Relaxed surfaces of Li2NbBiO6 (R3)

Miller indices refer to the conventional cell with roughly a = 5.3 Å, c = 14.2 Å. A slab's termination, or an adsorbate's site, needn't be the most stable one. Unless it was free, the lattice is the bulk crystal's, which may come from another functional.

A (01-15) slab (5 Bi, 10 Li, 5 Nb and 30 O atoms), relaxed in r2SCAN with the first 18 atoms held:
50
Lattice="5.2141 0 0 2.6071 8.8589 0 0 0 26.3589" pbc="T T F"
Li 2.607 8.266 11.171
Bi 2.607 4.865 11.401
O 6.772 6.631 11.479
O 0.706 1.564 11.823
O 4.395 5.543 12.154
Li 2.607 1.978 12.458
Nb 5.214 7.379 12.596
O 3.572 0.186 12.678
O 1.868 4 13.113
O 3.543 8.006 13.323
Li 5.214 4.43 13.553
Bi 5.214 1.029 13.783
O 4.165 2.794 13.861
O 5.92 6.587 14.205
O 1.788 1.707 14.536
Li 2.607 7.001 14.84
Nb 2.607 3.543 14.978
O 3.572 5.209 15.06
O 2.699 5.575 6.631
Li 0.359 1.178 7.734
O 3.742 8.169 7.726
Nb 2.732 6.541 8.045
O 4.574 2.629 8.424
O 6.11 6.95 8.437
Li 2.854 3.327 8.757
O 1.738 1.7 8.96
Bi 5.256 8.757 9.152
O 3.369 5.348 9.397
O 4.521 0.418 9.754
Nb 5.198 2.456 10.149
Li 5.229 5.814 10.109
O 6.233 4.093 10.205
O 4.413 7.758 10.669
O 3.56 3 10.945
O 4.49 0.17 15.451
O 6.139 4.139 15.614
Li 2.661 0.498 15.879
Bi 5.204 6.048 16.208
O 4.138 7.824 16.254
O 3.283 2.874 16.661
Li 5.214 3.07 16.93
O 7.006 6.722 16.919
Nb 2.598 8.522 17.498
O 0.847 1.475 17.616
O 3.494 0.399 17.997
O 5.02 4.774 18.075
Bi 2.554 2.188 18.515
O 6.302 4.414 18.533
Li 2.165 6.031 18.66
O 3.099 7.686 18.976

A (2-1-16) slab (6 Bi, 12 Li, 6 Nb and 36 O atoms), relaxed in r2SCAN with the first 29 atoms held:
60
Lattice="7.6216 0 0 -3.5671 8.2968 0 0 0 25.8093" pbc="T T F"
O 5.331 0.798 10.889
O 3.045 6.062 10.87
Bi -0.266 1.524 10.955
Nb 3.548 1.525 10.951
O 0.204 5.054 11.252
O 1.639 2.148 11.405
Li 5.783 4.125 11.42
Li 1.903 4.095 11.505
O -0.807 7.989 11.459
O 7.578 -0.001 12.457
O -1.01 2.68 12.61
O -2.291 5.713 12.629
Bi -0.266 6.439 12.695
Nb 3.548 6.44 12.692
O 3.771 1.672 12.992
O 1.639 7.064 13.145
Li 1.729 0.743 13.16
Li 5.47 0.713 13.245
O 2.76 4.608 13.199
O -0.043 4.915 14.197
O 1.277 2.332 14.369
Nb -0.507 3.059 14.432
Bi 3.301 3.057 14.435
O -1.01 7.596 14.35
O 3.771 6.587 14.732
O 6.327 1.226 14.939
O 5.206 3.682 14.886
Li 1.729 5.658 14.9
Li -2.151 5.629 14.985
O -0.45 4.395 7.417
Li 5.943 3.049 7.742
O 4.167 3.62 7.717
Li 2.571 2.623 8.087
O 3.499 7.529 8.787
O 0.478 6.712 8.871
Nb 0.041 4.96 9.038
O 1.881 4.194 9.147
O 2.982 1.202 9.259
Bi 3.875 4.838 9.265
O -3.176 8.211 9.366
Li -1.168 7.558 9.487
O -0.747 2.93 9.583
O -1.887 5.575 9.671
Li 1.816 7.416 9.911
O 4.078 3.404 10.795
O 3.524 1.589 16.045
O 2.525 4.246 16.035
Nb -0.587 7.948 16.1
O 1.187 7.33 16.33
Bi 3.353 7.931 16.266
Li 5.302 2.417 16.471
O -0.324 3.186 16.542
Li 1.408 2.296 16.651
O -1.234 6.173 16.732
O 1.31 0.39 16.798
Nb 3.215 4.572 17.775
O 4.91 3.717 18.015
Bi -0.703 4.589 18.01
O 3.409 6.377 17.955
O 1.84 3.948 18.731

A (0001) slab (6 Bi, 12 Li, 6 Nb and 36 O atoms), relaxed in r2SCAN with the first 26 atoms held:
60
Lattice="5.2141 0 0 0 9.0311 0 0 0 28.7999" pbc="T T F"
O 4.475 1.373 12.063
O 1.788 3.189 12.063
O 4.165 4.469 12.063
O 1.868 5.888 12.063
O 4.395 7.705 12.063
O 1.558 8.985 12.063
Li 2.607 1.505 12.664
Li 0 6.021 12.664
Nb 0 0 13.407
Nb 2.607 4.516 13.407
O 3.543 0.149 14.356
O 0.965 1.373 14.356
O 3.313 2.994 14.356
O 0.936 4.665 14.356
O 3.572 5.888 14.356
O 0.706 7.509 14.356
Li 0 3.01 15.114
Li 2.607 7.526 15.114
Bi 2.607 1.505 15.739
Bi 0 6.021 15.739
O 4.395 1.684 16.737
O 1.558 2.964 16.737
O 4.475 4.383 16.737
O 1.788 6.2 16.737
O 4.165 7.479 16.737
O 1.868 8.899 16.737
Li 4.114 3.124 7.01
O 2.808 1.755 7.307
O 5.031 4.646 7.415
O 4.6 7.291 7.465
Li 2.906 7.694 8.125
Nb 5.085 6.004 8.644
Nb 2.583 1.58 9.054
O 1.147 7.406 9.502
O 0.777 1.594 9.602
O 3.378 8.971 9.599
O 3.521 3.023 9.734
O 3.501 6.079 9.687
O 0.82 4.502 9.823
Li 0.022 8.955 10.388
Li 2.588 4.559 10.531
Bi 0.017 3.054 11.042
Bi 2.59 7.493 11.046
Li 2.649 4.525 17.313
Li 5.198 8.949 17.488
Nb 5.203 3.023 18.013
Nb 2.519 7.466 18.161
O 3.428 3.205 18.77
O 0.94 7.64 19.041
O 3.267 5.971 19.121
O 3.494 8.9 19.092
Li 2.454 1.481 19.212
O 0.563 1.575 19.174
O 0.859 4.311 19.197
Li 5.176 6.063 19.324
Bi 2.666 4.22 20.413
Bi 4.655 0.549 20.69
O 3.193 1.974 21.029
O 4.986 5.75 21.437
O 4.56 6.792 22.017

A (10-14) slab (8 Bi, 16 Li, 8 Nb and 48 O atoms), relaxed in r2SCAN with the first 36 atoms held:
80
Lattice="7.6216 0 0 0 10.4283 0 0 0 25.8551" pbc="T T F"
O 0.691 0.819 10.943
O 0.691 6.033 10.943
O 4.499 4.278 10.997
O 4.499 9.492 10.997
Li 6.271 0 11.412
Li 6.271 5.214 11.412
Li 2.39 0 11.501
Li 2.39 5.214 11.501
Bi 0.221 2.607 11.842
Nb 4.035 2.607 11.837
Bi 0.221 7.821 11.842
Nb 4.035 7.821 11.837
O 5.819 1.901 12.021
O 5.819 7.115 12.021
O 2.127 3.346 12.057
O 2.127 8.56 12.057
O 3.248 1.049 12.928
O 3.248 6.263 12.928
O 7.099 4.249 13.015
O 7.099 9.464 13.015
O 4.259 3.426 13.712
O 4.259 8.641 13.712
O 0.444 1.671 13.766
O 0.444 6.885 13.766
Li 2.216 2.607 14.181
Li 2.216 7.821 14.181
Li 5.958 2.607 14.27
Li 5.958 7.821 14.27
Bi 3.788 0 14.61
Nb 7.602 0 14.606
Bi 3.788 5.214 14.61
Nb 7.602 5.214 14.606
O 5.694 0.739 14.826
O 1.764 4.508 14.79
O 5.694 5.953 14.826
O 1.764 9.722 14.79
O 3.945 1.749 7.506
O 7.573 9.307 7.51
O 4.847 2.635 7.565
O 6.745 5.139 7.867
Li 6.296 8.032 8.004
O 4.501 8.662 7.969
Li 2.59 8.147 8.131
O 0.727 1.616 8.19
O 1.679 6.498 8.204
Li 6.693 2.453 8.731
O 6.358 6.158 8.854
Nb 0.392 10.366 8.877
Bi 4.079 5.173 9.062
Nb 0.674 5.335 9.118
Bi 4.288 10.318 9.071
Li 2.075 2.324 9.226
O 2.27 9.791 9.155
O 6.134 0.713 9.33
O 2.195 4.168 9.329
O 7.274 3.686 10.15
O 7.303 8.801 10.165
O 3.559 1.64 10.26
O 3.564 6.788 10.304
O 2.944 1.73 15.73
O 6.884 3.625 15.719
O 3.007 6.876 15.67
O 6.893 8.894 15.763
O 3.959 9.694 16.53
O 0.147 0.83 16.597
O 4.163 4.417 16.568
O 0.112 6.02 16.61
Li 5.692 0.078 16.742
Li 5.754 5.633 16.778
Li 1.941 10.373 16.772
Nb 3.599 2.73 17.137
Li 1.73 5.16 17.401
Nb 3.358 7.647 17.364
Bi 7.317 2.62 17.486
Bi 7.411 7.906 17.53
O 5.205 7.32 17.691
O 1.851 8.822 17.719
O 5.109 1.891 17.828
O 2.061 3.108 18.058
O 2.655 6.374 18.399

A (10-14) slab (8 Bi, 16 Li, 8 Nb and 48 O atoms), relaxed in r2SCAN with the first 36 atoms held:
80
Lattice="7.6216 0 0 0 10.4283 0 0 0 25.8551" pbc="T T F"
O 0.691 0.819 10.943
O 0.691 6.033 10.943
O 4.499 4.278 10.997
O 4.499 9.492 10.997
Li 6.271 0 11.412
Li 6.271 5.214 11.412
Li 2.39 0 11.501
Li 2.39 5.214 11.501
Bi 0.221 2.607 11.842
Nb 4.035 2.607 11.837
Bi 0.221 7.821 11.842
Nb 4.035 7.821 11.837
O 5.819 1.901 12.021
O 5.819 7.115 12.021
O 2.127 3.346 12.057
O 2.127 8.56 12.057
O 3.248 1.049 12.928
O 3.248 6.263 12.928
O 7.099 4.249 13.015
O 7.099 9.464 13.015
O 4.259 3.426 13.712
O 4.259 8.641 13.712
O 0.444 1.671 13.766
O 0.444 6.885 13.766
Li 2.216 2.607 14.181
Li 2.216 7.821 14.181
Li 5.958 2.607 14.27
Li 5.958 7.821 14.27
Bi 3.788 0 14.61
Nb 7.602 0 14.606
Bi 3.788 5.214 14.61
Nb 7.602 5.214 14.606
O 5.694 0.739 14.826
O 1.764 4.508 14.79
O 5.694 5.953 14.826
O 1.764 9.722 14.79
O 7.573 9.31 7.519
O 3.919 1.781 7.558
O 4.827 2.668 7.62
O 6.745 5.144 7.874
Li 6.305 8.033 8.043
O 4.503 8.66 7.977
Li 2.582 8.156 8.122
O 0.726 1.621 8.186
O 1.676 6.505 8.206
Li 6.691 2.463 8.732
O 6.362 6.157 8.87
Nb 0.394 10.376 8.882
Bi 4.082 5.178 9.058
Nb 0.676 5.335 9.118
Bi 4.289 10.318 9.074
Li 2.126 2.33 9.155
O 2.27 9.797 9.151
O 6.133 0.718 9.33
O 2.198 4.168 9.322
O 7.272 3.689 10.156
O 7.3 8.804 10.165
O 3.554 1.631 10.268
O 3.559 6.789 10.31
O 2.942 1.728 15.733
O 6.883 3.626 15.721
O 3.007 6.876 15.672
O 6.892 8.895 15.763
O 3.961 9.692 16.532
O 0.146 0.83 16.598
O 4.162 4.418 16.569
O 0.113 6.02 16.612
Li 5.693 0.08 16.742
Li 5.755 5.631 16.778
Li 1.937 10.378 16.771
Nb 3.601 2.73 17.138
Li 1.735 5.163 17.4
Nb 3.36 7.651 17.362
Bi 7.318 2.62 17.488
Bi 7.411 7.906 17.529
O 5.208 7.317 17.694
O 1.851 8.825 17.718
O 5.112 1.893 17.829
O 2.065 3.108 18.062
O 2.655 6.381 18.401

A (10-11) slab (6 Bi, 12 Li, 6 Nb and 36 O atoms), relaxed in r2SCAN with the first 24 atoms held:
60
Lattice="5.2141 0 0 0 9.8194 0 0 0 28.1507" pbc="T T F"
O 1.788 4.007 11.688
O 4.395 8.916 11.688
Bi 0 3.112 12.164
Bi 2.607 8.021 12.164
O 3.572 1.836 12.715
O 0.965 6.746 12.715
Li 0 0.185 13.107
Li 2.607 5.095 13.107
O 4.475 4.564 13.417
O 1.868 9.473 13.417
O 0.936 2.211 13.879
O 3.543 7.121 13.879
Nb 2.607 1.354 14.312
Nb 0 6.264 14.312
O 4.165 0.089 14.768
O 1.558 4.999 14.768
Li 0 3.44 15.221
Li 2.607 8.35 15.221
O 3.313 2.723 15.47
O 0.706 7.633 15.47
O 1.788 0.481 15.986
O 4.395 5.391 15.986
Bi 2.607 4.496 16.463
Bi 0 9.406 16.463
O 1.823 0.319 7.488
Bi 0.004 6.545 7.998
O 0.953 0.89 8.2
O 3.471 5.544 8.396
O 4.616 8.353 8.828
Li 2.916 9.238 8.863
O 1.66 3.419 9.023
Li 5.077 2.664 9.099
O 3.911 1.001 9.479
O 0.942 5.991 9.725
Nb 2.492 4.754 9.899
Nb 5.206 9.698 10.183
O 1.792 8.845 10.367
O 4.141 3.681 10.462
Li 2.661 1.981 10.761
O 0.781 1.419 11.129
O 3.262 6.319 11.21
Li 5.12 6.258 11.231
O 0.925 3.194 16.927
O 3.596 8.126 16.987
Li 5.209 6.515 17.358
O 4.375 1.059 17.688
Li 2.504 1.463 17.664
O 1.812 5.89 17.68
O 0.985 8.591 18.188
O 3.352 3.457 18.264
Nb 0.007 2.803 18.485
Nb 2.682 7.735 18.693
O 4.122 6.268 18.964
O 1.003 1.52 19.32
Li 2.386 4.932 19.271
Li 5.176 9.742 19.402
O 0.523 4.113 19.825
O 3.52 8.884 19.751
O 1.773 6.673 20.217
Bi 5.143 5.94 20.693
